Relaxed crystal structures

TmTe (Fm-3m), relaxed in r2SCAN+rVV10:
{"group": "Fm-3m", "cell": {"a": 6.023}, "sites": [["Tm", "4a", 0, 0, 0], ["Te", "4b", 0.5, 0.5, 0.5]]}

TmSb (Fm-3m), relaxed in r2SCAN+rVV10:
{"group": "Fm-3m", "cell": {"a": 6.08}, "sites": [["Tm", "4a", 0, 0, 0], ["Sb", "4b", 0.5, 0.5, 0.5]]}

TmRhTe (F-43m), relaxed in r2SCAN+rVV10:
{"group": "F-43m", "cell": {"a": 6.399}, "sites": [["Tm", "4a", 0, 0, 0], ["Te", "4b", 0.5, 0.5, 0.5], ["Rh", "4c", 0.25, 0.25, 0.25]]}

TmIrTe (F-43m), relaxed in r2SCAN+rVV10:
{"group": "F-43m", "cell": {"a": 6.431}, "sites": [["Tm", "4a", 0, 0, 0], ["Te", "4b", 0.5, 0.5, 0.5], ["Ir", "4c", 0.25, 0.25, 0.25]]}

TmSbTe (P4/nmm), relaxed in r2SCAN+rVV10:
{"group": "P4/nmm", "origin": 2, "cell": {"a": 4.216, "c": 9.097}, "sites": [["Tm", "2c", 0.25, 0.25, 0.2762], ["Te", "2c", 0.25, 0.25, 0.6233], ["Sb", "2a", 0.75, 0.25, 0]]}

TmScRh2Te2 (P-4m2), relaxed in r2SCAN+rVV10:
{"group": "P-4m2", "cell": {"a": 4.476, "c": 6.329}, "sites": [["Tm", "1a", 0, 0, 0], ["Sc", "1c", 0.5, 0.5, 0.5], ["Te", "1b", 0.5, 0.5, 0], ["Te", "1d", 0, 0, 0.5], ["Rh", "2g", 0, 0.5, 0.2574]]}

TmRhZrRuTe2 (R3m), relaxed in r2SCAN+rVV10:
{"group": "R3m", "cell": {"a": 4.471, "c": 22.025}, "sites": [["Tm", "3a", 0, 0, 0], ["Ru", "3a", 0, 0, 0.1279], ["Te", "3a", 0, 0, 0.2492], ["Zr", "3a", 0, 0, 0.5], ["Rh", "3a", 0, 0, 0.6222], ["Te", "3a", 0, 0, 0.7508]]}

TmZr2Te3 (P-62m), relaxed in r2SCAN+rVV10:
{"group": "P-62m", "cell": {"a": 6.681, "c": 3.9}, "sites": [["Tm", "1a", 0, 0, 0], ["Zr", "2c", "1/3", "2/3", 0], ["Te", "3g", 0.3398, 0, 0.5]]}

TmScRh2Te2 (I-42d), relaxed in r2SCAN+rVV10:
{"group": "I-42d", "cell": {"a": 6.329, "c": 12.658}, "sites": [["Tm", "4a", 0, 0, 0], ["Sc", "4b", 0, 0, 0.5], ["Rh", "8d", 0.2582, 0.25, 0.125], ["Te", "8c", 0, 0, 0.2502]]}

TmScRh2Te2 (P21/m), relaxed in r2SCAN+rVV10:
{"group": "P2_1/m", "cell": {"a": 6.926, "b": 4.321, "c": 7.971, "beta": 90.74}, "sites": [["Tm", "2e", -0.0039, 0.25, 0.6811], ["Sc", "2e", 0.4958, 0.25, 0.8266], ["Rh", "2e", 0.2931, 0.25, 0.4192], ["Rh", "2e", 0.7825, 0.25, 0.0772], ["Te", "2e", 0.1958, 0.25, 0.1049], ["Te", "2e", 0.69, 0.25, 0.3904]]}
